Relaxed crystal structures

Ta3Ir4Al2Sb3 (P-43m), relaxed in r2SCAN+rVV10:
{"group": "P-43m", "cell": {"a": 6.115}, "sites": [["Al", "1a", 0, 0, 0], ["Ta", "3c", 0, 0.5, 0.5], ["Al", "1b", 0.5, 0.5, 0.5], ["Sb", "3d", 0.5, 0, 0], ["Ir", "4e", 0.2562, 0.2562, 0.2562]]}

OsAlSb (Cmce), relaxed in r2SCAN+rVV10:
{"group": "Cmce", "cell": {"a": 11.619, "b": 8.611, "c": 8.845}, "sites": [["Os", "8d", 0.221, 0, 0], ["Os", "8f", 0.5, 0.2968, 0.1919], ["Al", "16g", 0.1258, 0.268, 0.0402], ["Sb", "16g", 0.3731, 0.0396, 0.2272]]}

Nb3Ir4Al2Sb3 (P-43m), relaxed in r2SCAN+rVV10:
{"group": "P-43m", "cell": {"a": 6.12}, "sites": [["Al", "1a", 0, 0, 0], ["Nb", "3c", 0, 0.5, 0.5], ["Al", "1b", 0.5, 0.5, 0.5], ["Sb", "3d", 0.5, 0, 0], ["Ir", "4e", 0.2557, 0.2557, 0.2557]]}

TaIr2AlSb2 (I-42d), relaxed in r2SCAN+rVV10:
{"group": "I-42d", "cell": {"a": 6.141, "c": 12.31}, "sites": [["Ta", "4a", 0, 0, 0], ["Al", "4b", 0, 0, 0.5], ["Ir", "8d", 0.2403, 0.25, 0.125], ["Sb", "8c", 0, 0, 0.2545]]}

Ta3Ir4Al2Sb3 (P-42m), relaxed in r2SCAN+rVV10:
{"group": "P-42m", "cell": {"a": 6.116, "c": 6.138}, "sites": [["Al", "1a", 0, 0, 0], ["Ta", "1d", 0.5, 0.5, 0], ["Ta", "2f", 0.5, 0, 0.5], ["Al", "1c", 0, 0, 0.5], ["Sb", "1b", 0.5, 0.5, 0.5], ["Sb", "2e", 0.5, 0, 0], ["Ir", "4n", 0.2539, 0.2539, 0.2556]]}

Ta3Ir4Al2Sb3 (Fmm2), relaxed in r2SCAN+rVV10:
{"group": "Fmm2", "cell": {"a": 8.657, "b": 8.652, "c": 12.24}, "sites": [["Al", "4a", 0, 0, 0], ["Ta", "4a", 0, 0, 0.4814], ["Ta", "8b", 0.25, 0.25, 0.2362], ["Al", "4a", 0, 0, 0.2331], ["Sb", "4a", 0, 0, 0.7424], ["Sb", "8b", 0.25, 0.25, -0.0133], ["Ir", "8d", 0.2529, 0, 0.1147], ["Ir", "8c", 0, 0.2583, 0.8582]]}

Ta3Ir4Al2Sb3 (P4/mmm), relaxed in r2SCAN+rVV10:
{"group": "P4/mmm", "cell": {"a": 4.081, "c": 12.492}, "sites": [["Al", "1a", 0, 0, 0], ["Al", "1c", 0.5, 0.5, 0], ["Ir", "4i", 0, 0.5, 0.1279], ["Ta", "2g", 0, 0, 0.2833], ["Sb", "2h", 0.5, 0.5, 0.2793], ["Sb", "1b", 0, 0, 0.5], ["Ta", "1d", 0.5, 0.5, 0.5]]}

TaSb (Fm-3m), no spin, relaxed in r2SCAN+rVV10:
{"group": "Fm-3m", "cell": {"a": 5.605}, "sites": [["Ta", "4a", 0, 0, 0], ["Sb", "4b", 0.5, 0.5, 0.5]]}
